Crystal record: AgZnInS3 (Cm)

This crystal was modelled from AgZnGaS3 (Cm; itself a constructed crystal) by replacing Ga by In.

Our DFT code relaxed the cell in HSE06, with our DFT code's soft PAW datasets, plane waves to 420 eV, Gaussian smearing of 0.02 eV. That geometry also served for G0W0@HSE06 (VASP). A copy was also relaxed with r2SCAN (our DFT code).

Computing times, on virtual CPUs of a shared AMD EPYC server
Method | k-points | One run
HSE06 (our DFT code) | 7×5×7 | 70 s on 4 CPUs
r2SCAN (our DFT code) | 7×5×7 | 66 s on 1 CPU
r2SCAN+D4 (VASP) | 7×5×7 | not given
sX-LDA (VASP) | 4×3×4 | not given
G0W0@HSE06 (VASP) | 4×3×4 | not given
evGW0@r2SCAN (VASP) | 3×2×3 | not given
One run is the wall time to compute the 6-atom cell from scratch, at fixed geometry with those k-points, plus any analysis of its bands, orbitals and charges, which differs between methods.

The G0W0@HSE06 gap is rough, as its basis and k-mesh aren't fully converged. The formation energy's elemental references include the S8 molecule.

Monoclinic, Cm (No. 8), with a = 13.362 Å, b = 3.980 Å, c = 5.774 Å, β = 115.6°
S 2a (0.1767, 0, 0.937), 2a (0.4929, 0, 0.275), 2a (0.8264, 0, 0.560)
Zn 2a (0.3362, 0, 0.347)
In 2a (0.6651, 0, 0.664)
Ag 2a (0.9951, 0, 0.999)

Zn has 4 S at 2.31 to 2.41 Å; In has 4 S at 2.42 to 2.50 Å; Ag has 4 S at 2.56 to 2.60 Å.

Property | HSE06 | G0W0@HSE06 | r2SCAN
Band gap (eV) | 1.53 | 1.85 | 0.87
Formation energy (eV/atom) | −0.680 | n/a | −0.709
Volume per atom (Å³) | 23.08 | n/a | 22.80
Harmonic-mean electron mass (m_e) | n/a | n/a | 0.154

In HSE06 the gap is nearly direct. The self-consistent evGW0@r2SCAN in the program VASP gives a band gap of 1.62 eV. vdW-DF3-opt1 typically makes a semiconductor's gap 1.2 eV too narrow. VdW-DF3-opt1 in the program Quantum ESPRESSO disagrees on the band gap, giving 0.30 eV. Rev-vdW-DF2 in the program VASP disagrees on the band gap, giving 0.31 eV.

At 0 K, HSE06 finds no imaginary vibration at the zone centre.